Relaxed structures: Pm-3m NdCd(110) on P-3m1 CaCd2As2(0001)

4 cells of NdCd(110) on 5 of CaCd2As2(0001), with [001] along [1-100]; the film is strained by +1.7% and −0.4% in the plane and −0.2% along its normal. The learned potential PET-MAD placed the film on the substrate, for up to three pairs of terminations. DFT then relaxed up to 6 Å on each side of the interface, with the rest of the substrate held and the rest of the film rigid, and the same atoms of each slab alone.

The interface (40 As, 20 Ca, 60 Cd and 20 Nd atoms), relaxed in r2SCAN+rVV10:
140
Lattice="0 7.617 0 -10.9942 -3.8085 0 0 0 53.76" pbc="T T F"
Cd -8.797 -2.537 6.802
Cd -6.598 1.271 6.802
Cd -2.201 1.271 6.802
Cd -4.399 5.08 6.802
Cd -0.002 5.08 6.802
As -6.601 -1.268 7.372
As -8.8 2.54 7.372
As -4.402 2.54 7.372
As -0.004 2.54 7.372
As -2.203 6.349 7.372
Ca -10.992 -3.804 9.176
Ca -8.793 0.005 9.176
Ca -4.396 0.005 9.176
Ca -6.595 3.813 9.176
Ca -2.197 3.813 9.176
As -8.796 -2.539 10.857
As -6.597 1.27 10.857
As -2.2 1.27 10.857
As -4.398 5.078 10.857
As -0.001 5.078 10.857
Cd -6.596 -1.27 11.769
Cd -8.795 2.539 11.769
Cd -4.398 2.539 11.769
Cd 0 2.539 11.769
Cd -2.199 6.348 11.769
Cd -8.795 -2.539 13.675
Cd -6.596 1.27 13.675
Cd -2.199 1.27 13.675
Cd -4.398 5.078 13.675
Cd 0 5.078 13.675
As -6.596 -1.27 14.613
As -8.795 2.539 14.613
As -4.398 2.539 14.613
As 0 2.539 14.613
As -2.199 6.348 14.613
Ca -8.795 0 16.3
Ca -4.398 0 16.3
Ca 0 0 16.3
Ca -6.596 3.809 16.3
Ca -2.199 3.809 16.3
As -8.795 -2.539 17.986
As -6.596 1.27 17.986
As -2.199 1.27 17.986
As -4.398 5.078 17.986
As 0 5.078 17.986
Cd -6.596 -1.27 18.924
Cd -8.795 2.539 18.924
Cd -4.398 2.539 18.924
Cd 0 2.539 18.924
Cd -2.199 6.348 18.924
Cd -8.795 -2.539 20.83
Cd -6.596 1.27 20.83
Cd -2.199 1.27 20.83
Cd -4.398 5.078 20.83
Cd 0 5.078 20.83
As -6.596 -1.27 21.768
As -8.795 2.539 21.768
As -4.398 2.539 21.768
As 0 2.539 21.768
As -2.199 6.348 21.768
Ca -8.795 0 23.455
Ca -4.398 0 23.455
Ca 0 0 23.455
Ca -6.596 3.809 23.455
Ca -2.199 3.809 23.455
As -8.795 -2.539 25.141
As -6.596 1.27 25.141
As -2.199 1.27 25.141
As -4.398 5.078 25.141
As 0 5.078 25.141
Cd -6.596 -1.27 26.079
Cd -8.795 2.539 26.079
Cd -4.398 2.539 26.079
Cd 0 2.539 26.079
Cd -2.199 6.348 26.079
Cd -8.795 -2.539 27.985
Cd -6.596 1.27 27.985
Cd -2.199 1.27 27.985
Cd -4.398 5.078 27.985
Cd 0 5.078 27.985
As -10.989 -1.277 28.912
As -6.598 -1.274 28.921
As -8.792 2.535 28.922
As -4.4 2.531 28.911
As -2.197 6.365 28.922
Ca -2.196 3.811 30.537
Ca -10.947 -3.789 30.611
Ca -8.818 -0.017 30.643
Ca -4.443 0.018 30.61
Ca -6.571 3.791 30.639
As -4.271 4.984 32.314
As -0.119 4.983 32.326
As -8.651 -2.552 32.409
As -6.733 1.251 32.398
As -2.196 1.481 32.465
Cd -2.195 6.563 32.983
Cd -6.339 -1.279 33.269
Cd -9.039 2.539 33.264
Cd -10.768 -1.356 33.422
Cd -4.623 2.457 33.412
Nd -2.202 4.21 34.873
Nd -7.41 0.846 35.466
Nd -2.217 0.899 35.536
Nd -7.987 4.656 35.489
Cd -4.898 -1.439 35.766
Cd -10.5 2.375 35.758
Cd -10.457 -0.882 36.142
Cd -4.939 2.926 36.134
Cd -2.236 6.201 37.927
Cd -2.231 2.976 38.124
Cd -7.846 -1.056 38.258
Cd -7.617 2.717 38.273
Nd -10.577 -3.063 38.446
Nd -4.879 0.75 38.458
Nd -10.426 0.922 38.569
Nd -5.043 4.723 38.566
Cd -10.472 -1.063 41.123
Cd -4.975 -1.063 41.123
Nd -7.724 0.841 41.123
Nd -2.227 0.841 41.123
Cd -10.472 2.745 41.123
Cd -4.975 2.745 41.123
Nd -7.724 4.65 41.123
Nd -2.227 4.65 41.123
Nd -10.478 -2.973 43.837
Nd -10.478 0.836 43.837
Nd -4.981 0.836 43.837
Nd -4.981 4.644 43.837
Cd -7.726 -1.059 44.086
Cd -7.726 2.749 44.086
Cd -2.229 2.749 44.086
Cd -2.229 6.558 44.086
Cd -10.47 -1.063 46.548
Cd -4.973 -1.063 46.548
Cd -10.47 2.745 46.548
Cd -4.973 2.745 46.548
Nd -7.721 0.844 46.779
Nd -2.224 0.844 46.779
Nd -7.721 4.652 46.779
Nd -2.224 4.653 46.779

The strained slab of Pm-3m NdCd(110) alone (20 Cd and 20 Nd atoms), relaxed in r2SCAN+rVV10:
40
Lattice="0 7.617 0 -10.9942 -3.8085 0 0 0 25.6" pbc="T T F"
Cd -10.451 -1.069 7.426
Cd -4.954 -1.068 7.426
Cd -10.452 2.741 7.426
Cd -4.954 2.74 7.426
Nd -7.703 0.836 7.527
Nd -2.206 0.836 7.527
Nd -7.703 4.644 7.528
Nd -2.206 4.644 7.527
Nd -10.454 -2.973 10.059
Cd -7.706 -1.068 10.12
Nd -10.453 0.835 10.058
Nd -4.957 0.836 10.058
Cd -7.706 2.74 10.12
Cd -2.209 2.74 10.12
Nd -4.956 4.644 10.059
Cd -2.209 6.549 10.12
Cd -10.454 -1.068 12.794
Cd -4.957 -1.068 12.794
Nd -7.705 0.837 12.794
Nd -2.208 0.837 12.794
Cd -10.454 2.741 12.794
Cd -4.957 2.741 12.794
Nd -7.705 4.645 12.794
Nd -2.208 4.645 12.794
Nd -10.459 -2.977 15.508
Nd -10.459 0.831 15.508
Nd -4.962 0.831 15.508
Nd -4.962 4.64 15.508
Cd -7.708 -1.064 15.757
Cd -7.708 2.744 15.757
Cd -2.211 2.744 15.757
Cd -2.211 6.553 15.757
Cd -10.451 -1.068 18.219
Cd -4.954 -1.068 18.219
Cd -10.451 2.741 18.219
Cd -4.954 2.741 18.219
Nd -7.703 0.839 18.449
Nd -2.205 0.839 18.449
Nd -7.703 4.648 18.449
Nd -2.205 4.648 18.449
